Relaxed structures: amorphous Sn71Ga15In14 oxide

A learned potential made each cell by melting and quenching, and DFT then relaxed it at 0 K.

A cell of the glass, with its volume free (Ga5In5O65Sn25), relaxed in r2SCAN+rVV10:
100
Lattice="10.8774 0 0 0 10.8774 0 0 0 10.8774" pbc="T T T"
Ga 3.168 0.696 0.016
O 8 2.632 0.03
O 9.557 7.953 0.076
O 3.012 4.72 0.273
O 8.747 5.174 0.422
O 2.402 9.914 0.648
O 1.732 7.307 0.891
Sn 0.298 1.455 1.145
Sn 7.074 4.164 1.118
Sn 1.219 5.406 1.104
O 10.516 10.438 1.083
O 2.229 1.713 1.296
Sn 6.146 10.314 1.301
O 8.07 10.777 1.252
O 10.819 3.609 1.453
Sn 8.902 7.008 1.637
Sn 3.608 3.321 1.659
O 5.32 4.319 2.098
O 7.231 6.082 2.11
O 5.404 0.971 2.331
In 2.569 8.781 2.348
O 10.537 6.082 2.414
O 5.985 8.852 2.608
O 10.002 1.557 2.739
O 2.26 4.655 2.674
Ga 9.383 10.57 2.726
O 7.916 3.315 3.022
O 3.782 7.238 3.101
O 8.864 8.628 3.055
In 5.55 6.235 3.224
Sn 9.918 3.528 3.332
O 3.439 2.538 3.476
O 3.186 10.111 3.88
O 7.967 0.204 4.018
Sn 4.422 0.883 4.032
O 1.457 8.053 4.059
Sn 7.062 9.214 4.243
O 0.045 10.612 4.205
O 0.832 2.895 4.344
In 0.011 6.567 4.474
Sn 2.532 3.95 4.588
O 9.583 5.033 4.704
O 4.386 5.194 4.735
Ga 3.071 6.887 4.746
Sn 7.503 2.068 4.808
O 6.67 7.24 4.788
O 5.564 2.373 4.959
O 5.496 10.291 5.132
O 9.441 2.54 5.3
O 1.765 5.688 5.264
Ga 0.708 9.281 5.283
Sn 0.183 1.305 5.453
O 3.2 0.987 5.706
O 7.313 4.006 5.895
O 10.475 7.971 5.994
Sn 3.673 9.842 6.04
O 7.896 9.093 6.084
Sn 5.306 4.065 6.228
O 3.744 7.8 6.199
O 3.308 3.525 6.391
Sn 9.171 4.336 6.636
O 1.772 9.777 6.644
Sn 7.18 7.23 6.733
O 10.156 0.005 6.821
O 7.539 1.431 6.759
O 0.208 4.444 7.07
O 1.088 1.761 7.183
O 5.739 5.819 7.219
O 8.845 6.296 7.349
Sn 8.225 10.582 7.434
Sn 3.178 1.732 7.593
O 5.894 8.291 7.788
O 4.327 10.763 7.752
Ga 4.365 7.084 7.854
O 5.157 2.892 8.041
Sn 10.284 7.84 7.979
Sn 1.525 4.945 8.388
O 8.786 3.496 8.451
O 3.454 5.594 8.503
O 1.087 6.95 8.499
O 8.617 8.793 8.512
Sn 0.335 0.505 8.627
O 6.819 0.179 8.876
In 7.058 2.299 8.919
O 2.536 3.233 8.883
O 0.312 9.385 9.106
O 9.252 0.382 9.228
O 2.298 0.605 9.22
O 3.842 8.282 9.237
Sn 5.38 9.669 9.164
Sn 4.272 4.05 9.648
In 1.938 8.46 10.043
O 0.059 2.068 10.117
O 0.399 4.949 10.106
O 6.144 4.424 10.152
Sn 9.672 3.695 10.289
Sn 8.82 9.744 10.517
O 6.793 9.056 10.625
O 4.783 10.687 10.767
O 4.33 2.373 10.867

A cell of the glass, with its volume free (Ga5In5O65Sn25), relaxed in r2SCAN+rVV10:
100
Lattice="10.8929 0 0 0 10.8929 0 0 0 10.8929" pbc="T T T"
O 7.488 2.333 0.094
O 6.223 4.611 0.109
O 3.15 3.143 0.163
O 10.046 3.468 0.336
O 10.744 8.252 0.369
O 3.818 9.783 0.365
O 1.13 5.66 0.515
O 9.294 0.283 0.914
O 6.221 7.321 0.905
Sn 2.955 4.891 1.119
Ga 1.367 7.396 1.219
O 8.597 5.366 1.264
Sn 10.89 10.059 1.288
O 6.569 10.44 1.494
O 0.628 1.199 1.692
O 4.809 1.847 1.669
O 8.643 8.205 1.708
Sn 10.576 4.765 1.871
Sn 6.625 5.414 1.869
Sn 4.566 10.774 1.944
O 3.158 6.81 1.979
O 1.704 9.11 1.957
O 1.556 3.879 2.3
O 4.617 4.632 2.319
Sn 6.817 8.658 2.382
O 0.194 6.67 2.685
O 2.922 0.343 2.984
O 4.922 9.044 3.015
Sn 1.676 2.049 3.156
O 7.021 3.891 3.19
O 10.46 9.754 3.249
Sn 5.161 2.953 3.328
O 10.097 3.612 3.441
O 6.088 6.686 3.37
Sn 9.734 7.871 3.573
Sn 4.105 7.277 3.764
Sn 1.579 9.85 3.837
O 5.761 1.142 3.966
O 8.766 6.2 4.104
O 3.17 2.933 4.207
O 7.843 8.663 4.168
O 1.211 0.708 4.748
Sn 8.638 4.082 4.684
O 2.773 8.524 4.669
O 2.829 5.899 4.874
Sn 7.159 6.975 5.192
O 0.257 8.327 5.245
O 5.285 3.528 5.399
O 8.054 2.324 5.572
O 5.232 7.441 5.58
Sn 6.098 1.7 5.815
Sn 3.474 4.213 5.847
Ga 1.872 7.278 5.846
O 7.292 5.084 5.861
O 10.032 4.692 6.255
O 4.283 0.827 6.492
In 1.954 0.916 6.738
O 10.838 1.817 6.735
O 8.129 7.459 6.898
O 9.113 10.093 6.867
O 2.263 3.029 6.961
O 3.065 7.702 7.243
Sn 10.682 8.836 7.224
In 8.92 1.301 7.303
Ga 4.895 8.07 7.348
O 6.192 9.488 7.322
O 0.719 6.949 7.388
O 3.819 5.255 7.518
O 6.773 1.205 7.594
Sn 0.14 3.589 7.625
In 8.477 5.462 7.603
O 1.377 9.991 7.691
Ga 7.904 9.044 7.951
Sn 5.099 0.165 8.219
O 9.269 3.522 8.56
O 6.957 4.478 8.627
Sn 2.335 6.455 8.686
O 4.678 3.212 8.849
O 1.443 4.675 8.8
O 5.555 7.029 8.762
O 9.609 8.468 8.812
O 4.157 9.354 8.766
O 3.116 0.9 8.859
Ga 5.249 5.124 8.854
Sn 2.719 2.981 9.125
O 0.846 2.269 9.186
O 9.12 0.851 9.349
Sn 2.411 9.972 9.611
O 8.9 6.012 9.661
O 7.535 9.207 9.942
O 5.722 0.599 10.051
O 2.265 7.949 10.105
O 3.75 5.778 10.191
Sn 8.234 4.13 10.306
O 0.778 10.726 10.432
In 4.648 7.894 10.52
Sn 10.542 1.62 10.648
Sn 8.926 7.749 10.592
Sn 7.624 0.29 10.686
In 5.4 2.63 10.734

A cell of the glass, with its volume free (Ga5In5O65Sn25), relaxed in r2SCAN+rVV10:
100
Lattice="10.8209 0 0 0 10.8209 0 0 0 10.8209" pbc="T T T"
O 10.395 10.06 0.039
O 6.119 3.772 0.097
O 8.899 6.892 0.071
O 0.785 5.239 0.167
Sn 3.475 8.85 0.201
O 0.198 2.108 0.32
O 7.187 8.74 0.373
Sn 2.162 1.664 0.477
O 4.055 2.292 0.639
O 4.442 7.036 0.731
O 8.956 3.803 0.751
O 8.333 0.806 1.245
Sn 6.588 10.393 1.312
Sn 10.797 3.85 1.501
Sn 1.309 6.745 1.458
O 4.568 9.83 1.541
Sn 5.824 2.532 1.681
O 6.92 6.09 1.667
O 1.914 3.279 1.822
Sn 0.496 9.798 1.817
Sn 8.341 7.578 1.917
O 10.49 8 1.851
O 2.235 8.673 2.05
O 1.905 0.498 2.096
Sn 4.942 6.124 2.443
O 2.853 5.811 2.478
O 4.825 4.047 2.648
O 0.102 5.544 2.647
O 5.927 0.829 2.739
O 7.667 9.299 2.754
Sn 8.857 1.503 2.998
O 7.369 2.898 2.985
O 10.517 2.57 3.146
Ga 2.977 4.007 3.198
Ga 3.585 9.625 3.212
O 10.4 10.797 3.249
O 4.506 7.912 3.47
Sn 1.185 1.229 3.934
O 8.647 4.726 3.93
O 8.89 7.443 3.879
O 2.739 2.449 4.288
O 5.989 5.881 4.257
O 2.04 10.131 4.38
Sn 10.053 5.884 4.525
Ga 8.429 9.16 4.533
O 8.308 0.382 4.553
Sn 6.999 4.107 4.676
O 4.432 10.546 4.707
O 3.507 4.896 4.96
In 6.272 0.465 5.134
O 0.864 7.119 5.112
O 5.79 2.592 5.225
Sn 5.411 7.593 5.191
O 0.342 4.438 5.347
O 6.771 9.024 5.394
O 0.509 1.217 5.839
O 9.707 9.444 5.945
Sn 1.896 5.432 5.958
O 9.055 2.516 6.065
In 3.968 2.879 6.08
Sn 3.024 10.123 6.171
O 4.012 8.416 6.416
Sn 9.439 0.579 6.474
O 9.3 6.634 6.462
O 7.387 4.566 6.652
Sn 0.05 7.931 6.812
O 7.457 0.54 6.908
O 2.964 1.135 6.957
O 5.746 6.83 7.004
O 2.434 3.801 7.191
O 1.509 9.333 7.276
Sn 1.285 2.075 7.619
Sn 7.596 6.341 7.631
O 1.367 6.401 7.639
Sn 8.918 3.581 7.683
Ga 5.486 8.648 7.861
O 5.195 10.445 7.86
O 5.279 2.486 8.126
O 10.694 0.708 8.321
O 0.034 3.511 8.307
O 7.388 8.232 8.298
Sn 6.571 0.881 8.677
O 10.249 8.321 8.689
O 8.779 5.2 8.871
O 8.068 2.375 9.032
In 1.483 4.915 9.105
O 4.378 8.179 9.293
In 0.954 9.635 9.276
O 8.223 10.589 9.335
O 6.426 5.893 9.4
O 2.393 2.567 9.456
O 3.624 5.033 9.526
Sn 4.44 3.22 9.716
Ga 4.761 6.448 9.83
Sn 8.634 8.707 9.793
In 9.403 1.241 10.242
O 2.482 10.577 10.365
O 1.807 7.813 10.504
O 6.051 0.894 10.663
Sn 7.749 5.12 10.741

A cell of the glass, with its volume free (Ga5In5O63Sn24), relaxed in r2SCAN+rVV10:
97
Lattice="10.6827 0 0 0 10.6827 0 0 0 10.6827" pbc="T T T"
O 6.498 5.739 0.325
O 1.833 4.634 0.425
O 0.596 6.887 0.513
O 4.131 1.209 0.821
Sn 2.988 2.953 0.757
Sn 7.889 0.999 1.019
O 8.592 6.953 0.997
Sn 10.042 8.397 1.111
Sn 6.329 3.925 1.336
O 0.577 10.299 1.346
O 4.296 4.436 1.355
O 2.603 8.158 1.533
O 8.454 9.611 1.492
O 8.09 2.956 1.684
In 0.215 4.973 1.737
Sn 3.547 6.289 1.679
Sn 6.971 6.812 2.212
O 6.472 0.313 2.333
O 0.197 2.811 2.423
Ga 0.22 0.955 2.585
O 5.079 7.287 2.571
O 2.836 2.186 2.749
O 5.574 2.747 2.734
Sn 4.602 1.016 2.829
O 9.048 0.959 2.903
O 2.051 5.688 2.858
O 6.775 5.002 3.02
O 0.045 8.171 3.072
Sn 1.883 9.138 3.121
O 3.818 9.936 3.249
O 9.607 5.068 3.334
Sn 7.866 9.936 3.416
Sn 9.179 3.047 3.596
O 7.929 7.82 3.638
O 1.201 0.159 3.97
Sn 5.748 3.682 4.461
O 2.812 7.947 4.518
In 9.556 6.769 4.639
Ga 4.626 8.863 4.645
O 6.262 9.797 4.649
In 1.945 2.182 4.656
O 4.315 5.087 4.722
O 7.596 2.8 4.801
Sn 2.426 5.878 4.798
O 4.823 1.75 4.852
O 10.485 2.14 5.026
O 8.8 10.042 5.149
O 1.634 4.115 5.252
O 0.655 6.461 5.743
O 5.663 7.736 5.91
O 9.319 4.691 6.007
O 6.475 4.838 5.963
O 3.691 9.863 6.036
In 10.125 0.529 6.339
Ga 5.075 6.039 6.349
Sn 7.331 9.026 6.296
O 8.735 7.578 6.413
O 2.871 1.978 6.545
Ga 0.368 4.679 6.474
O 3.204 6.464 6.572
Sn 4.675 0.873 6.714
Sn 7.869 3.591 6.764
O 0.749 9.184 6.767
Sn 2.572 8.35 6.918
O 8.76 1.929 7.309
O 5.942 2.557 7.339
O 6.288 10.428 7.327
O 8.868 9.85 7.688
Sn 10.079 8.231 7.939
O 0.617 1.048 8.073
O 1.087 4.157 8.112
O 5.15 5.706 8.233
Sn 2.214 2.276 8.406
O 3.927 8.419 8.376
In 7.762 0.725 8.588
O 4.028 0.948 8.629
O 7.52 4.397 8.617
O 9.806 6.357 8.566
O 1.502 7.363 8.678
Sn 5.478 3.816 8.835
O 7.285 7.52 9.047
O 3.559 3.478 9.387
Sn 5.361 7.413 9.399
Sn 0.774 5.564 9.574
O 2.154 10.127 9.717
Sn 8.267 5.866 9.829
O 10.194 9.087 9.847
Sn 0.394 0.305 9.994
Ga 4.79 0.14 10.127
O 6.665 0.298 10.226
O 9.25 1.121 10.24
Sn 2.686 8.352 10.167
O 1.533 2.014 10.35
O 6.153 2.852 10.399
O 3.726 6.597 10.387
O 9.801 4.708 10.548
O 4.753 9.018 10.608

A cell of the glass, with its volume free (Ga5In5O65Sn25), relaxed in r2SCAN+rVV10:
100
Lattice="10.7714 0 0 0 10.7714 0 0 0 10.7714" pbc="T T T"
O 2.985 0.002 0.251
O 2.338 5.722 0.291
O 6.801 8.864 0.313
O 5.364 6.651 0.678
O 7.441 3.652 0.826
O 0.415 7.882 0.881
Sn 1.545 9.558 0.991
O 9.878 2.055 1.086
Sn 9.444 4.097 1.139
O 8.792 6.129 1.337
O 3.313 8.517 1.377
O 5.447 10.615 1.406
O 8.903 10.355 1.489
Sn 4.121 1.373 1.594
Ga 2.222 4.689 1.843
O 2.678 2.907 2.1
Sn 7.127 9.547 2.172
O 0.408 5.054 2.349
Sn 10.251 7.115 2.482
Sn 4.293 7.222 2.512
O 5.342 2.658 2.583
O 0.779 10.306 2.701
Sn 9.887 0.929 2.819
Ga 7.143 3.187 2.756
O 6.151 7.758 2.864
O 7.91 1.488 3.012
O 8.87 3.946 3.017
O 3.529 5.451 2.951
O 3.147 0.574 3.142
O 8.6 8.192 3.067
O 6.496 4.994 3.362
O 0.382 2.483 3.5
O 0.978 7.668 3.672
Ga 2.17 2.043 3.84
Sn 7.531 6.593 3.898
O 6.369 10.2 3.876
O 3.798 8.47 4.084
In 4.82 3.973 4.185
Sn 10.399 4.209 4.283
Sn 2.286 9.907 4.348
O 9.554 6.14 4.359
O 9.503 0.188 4.682
In 7.429 0.846 4.993
O 3.343 2.778 5.132
O 1.473 0.84 5.189
O 6.582 2.819 5.17
Sn 5.402 9.152 5.304
O 1.088 5.036 5.408
O 6.614 7.477 5.431
O 9.462 2.973 5.539
Sn 0.686 7.177 5.583
O 3.961 10.58 5.598
O 4.426 5.282 5.732
O 1.453 9.041 5.913
Sn 10.426 1.181 6.164
O 7.415 5.342 6.319
O 6.856 10.081 6.384
Sn 3.844 1.446 6.735
Sn 7.746 3.329 6.785
O 2.233 6.845 6.764
O 9.828 7.615 6.807
Sn 2.74 4.924 6.866
Sn 5.626 6.418 6.935
O 4.63 8.164 6.863
O 8.327 1.373 7.042
O 0.883 2.32 7.316
O 5.642 1.661 7.591
O 10.769 10.528 7.557
O 3.397 3.162 7.741
O 9.492 4.453 7.657
Sn 8.645 6.234 7.728
In 2.787 8.743 7.683
O 2.823 0.19 8.057
Sn 6.931 0.143 8.194
O 4.228 5.692 8.191
Ga 10.067 8.929 8.307
O 1.473 5.062 8.49
O 6.881 6.824 8.548
O 7.043 3.951 8.573
Sn 0.168 3.579 8.762
Sn 1.133 0.806 8.911
O 0.998 8.381 8.883
O 5.388 9.94 8.897
O 8.621 9.922 9.059
O 10.02 1.842 9.196
O 9.367 7.163 9.391
Ga 3.421 2.992 9.598
O 3.607 8.072 9.604
O 1.7 2.518 9.919
In 0.681 6.588 9.925
O 7.316 1.242 9.951
Sn 6.3 2.989 10.088
Sn 4.048 6.158 10.087
O 10.413 4.701 10.343
O 4.653 1.803 10.419
O 4.594 4.221 10.361
Sn 9.15 0.59 10.499
O 0.319 10.541 10.465
In 7.492 7.016 10.645
Sn 4.707 9.485 10.644
